Relaxed structures: Cmcm NiB(010) on P42/mnm SnO2(110)

5 cells of NiB(010) on 2 of SnO2(110), with [201] along [001]; the film is strained by +2.1% and −1.9% in the plane and +0.2% along its normal. The learned potential PET-MAD placed the film on the substrate, for up to three pairs of terminations. DFT then relaxed up to 6 Å on each side of the interface, with the rest of the substrate held and the rest of the film rigid, and the same atoms of each slab alone.

The interface (30 B, 30 Ni, 48 O and 24 Sn atoms), relaxed in r2SCAN+rVV10:
132
Lattice="6.4097 0 0 0 6.7203 0 0 0 43.2" pbc="T T F"
O 3.204 0 6.561
O 6.409 0 6.561
O 1.602 2.111 7.734
O 4.807 2.111 7.734
O 1.602 4.6 7.731
O 4.806 4.6 7.731
Sn 1.602 6.716 7.726
Sn 4.807 6.716 7.726
Sn 3.204 3.356 7.997
Sn 6.409 3.356 7.997
O 0.001 6.716 9.174
O 3.206 6.716 9.174
O -0.001 3.359 9.989
O 3.204 3.359 9.989
Sn 0 6.718 11.22
Sn 3.205 6.718 11.22
O 1.603 1.313 11.267
O 4.807 1.313 11.267
Sn 1.602 3.358 11.309
Sn 4.807 3.358 11.309
O 1.602 5.403 11.268
O 4.807 5.403 11.268
O 0 3.36 12.566
O 3.205 3.36 12.566
O 0 0 13.314
O 3.205 0 13.314
Sn 1.602 0 14.62
Sn 4.807 0 14.62
O 1.602 2.054 14.62
O 4.807 2.054 14.62
Sn 0 3.36 14.62
Sn 3.205 3.36 14.62
O 1.602 4.666 14.62
O 4.807 4.666 14.62
O 0 0 15.926
O 3.205 0 15.926
O 0 3.36 16.674
O 3.205 3.36 16.674
Sn 0 0 17.98
Sn 3.205 0 17.98
O 1.602 1.306 17.98
O 4.807 1.306 17.98
Sn 1.602 3.36 17.98
Sn 4.807 3.36 17.98
O 1.602 5.414 17.98
O 4.807 5.414 17.98
O 0 3.36 19.286
O 3.205 3.36 19.286
O 0 0 20.034
O 3.205 0 20.034
O 1.596 2.075 21.31
O 4.783 2.076 21.32
Sn 3.188 3.377 21.306
Sn 6.396 3.372 21.285
Sn 1.587 0.024 21.37
Sn 4.804 0.02 21.366
O 1.592 4.685 21.356
O 4.788 4.681 21.359
O 3.191 0.07 22.669
O 6.388 0.074 22.717
O 6.377 3.301 23.288
O 3.156 3.337 23.377
Sn 1.526 3.384 24.587
Sn 4.784 3.39 24.551
O 1.585 5.405 24.584
O 4.758 5.425 24.573
Sn 3.162 6.715 24.733
O 1.606 1.362 24.758
Sn 6.374 0.011 24.861
O 4.706 1.36 24.875
O 6.33 3.438 25.825
O 3.194 3.545 26.102
Ni 4.196 1.043 27.433
Ni 2.749 5.511 27.35
B 3.443 3.278 27.504
Ni 0.25 6.614 27.469
Ni 1.424 2.489 27.594
Ni 5.534 3.875 27.578
B 2.192 0.583 27.914
B 4.777 5.869 27.91
B 6.011 1.826 28.098
B 0.946 4.622 28.09
B 2.897 1.931 28.799
B 4.083 4.528 28.784
B 5.378 0.485 29.011
B 0.293 3.219 29.046
B 1.565 5.959 28.982
Ni 4.726 2.55 29.537
Ni 2.276 3.888 29.484
Ni 0.932 1.162 29.592
Ni 6.021 5.255 29.574
Ni 3.477 6.57 29.561
Ni 2.848 1.887 31.018
Ni 0.29 3.221 31.047
Ni 4.115 4.557 31.022
Ni 5.39 0.537 31.058
Ni 1.568 5.886 31.05
B 0.924 1.197 31.627
B 4.752 2.555 31.609
B 2.214 3.886 31.604
B 6.035 5.238 31.624
B 3.474 6.581 31.615
B 4.123 1.202 32.617
B 1.559 2.546 32.617
B 5.404 3.89 32.617
B 2.841 5.234 32.617
B 0.277 6.579 32.617
Ni 2.195 0.531 33.181
Ni 6.041 1.875 33.181
Ni 3.477 3.219 33.181
Ni 0.913 4.563 33.181
Ni 4.759 5.907 33.181
Ni 4.118 1.202 34.67
Ni 1.554 2.546 34.67
Ni 5.4 3.89 34.67
Ni 2.836 5.234 34.67
Ni 0.273 6.578 34.67
B 2.2 0.531 35.28
B 6.046 1.875 35.28
B 3.482 3.219 35.28
B 0.918 4.563 35.28
B 4.764 5.907 35.28
B 5.404 0.532 36.302
B 2.84 1.876 36.302
B 0.277 3.22 36.302
B 4.122 4.564 36.302
B 1.559 5.908 36.302
Ni 0.919 1.203 36.717
Ni 4.765 2.547 36.717
Ni 2.201 3.891 36.717
Ni 6.047 5.236 36.717
Ni 3.483 6.58 36.717

The strained slab of Cmcm NiB(010) alone (30 B and 30 Ni atoms), relaxed in r2SCAN+rVV10:
60
Lattice="6.4097 0 0 0 6.7203 0 0 0 22.4" pbc="T T F"
Ni 4.045 1.255 6.601
Ni 1.481 2.599 6.601
Ni 5.327 3.943 6.601
Ni 2.763 5.287 6.601
Ni 0.2 6.631 6.601
B 2.123 0.583 6.992
B 5.968 1.927 6.992
B 3.405 3.271 6.992
B 0.841 4.615 6.992
B 4.686 5.959 6.992
B 5.327 0.583 8.018
B 2.763 1.927 8.018
B 0.2 3.271 8.018
B 4.045 4.615 8.018
B 1.481 5.959 8.018
Ni 0.841 1.254 8.643
Ni 4.686 2.599 8.643
Ni 2.123 3.942 8.643
Ni 5.968 5.287 8.643
Ni 3.404 6.631 8.643
Ni 5.327 0.582 10.121
Ni 2.764 1.926 10.121
Ni 0.2 3.27 10.121
Ni 4.045 4.614 10.121
Ni 1.482 5.958 10.121
B 0.84 1.255 10.698
B 4.685 2.599 10.698
B 2.121 3.943 10.698
B 5.967 5.287 10.698
B 3.403 6.631 10.698
B 4.046 1.254 11.698
B 1.482 2.598 11.698
B 5.328 3.942 11.698
B 2.764 5.286 11.698
B 0.2 6.63 11.698
Ni 2.119 0.583 12.261
Ni 5.965 1.927 12.261
Ni 3.401 3.271 12.261
Ni 0.837 4.615 12.261
Ni 4.683 5.959 12.261
Ni 4.042 1.254 13.751
Ni 1.478 2.598 13.751
Ni 5.324 3.942 13.751
Ni 2.76 5.286 13.751
Ni 0.196 6.63 13.751
B 2.123 0.583 14.36
B 5.969 1.927 14.36
B 3.405 3.271 14.36
B 0.842 4.615 14.36
B 4.687 5.959 14.36
B 5.328 0.583 15.382
B 2.764 1.927 15.382
B 0.2 3.272 15.382
B 4.046 4.616 15.382
B 1.482 5.96 15.382
Ni 0.842 1.255 15.798
Ni 4.688 2.599 15.798
Ni 2.124 3.943 15.798
Ni 5.97 5.287 15.798
Ni 3.406 6.631 15.798
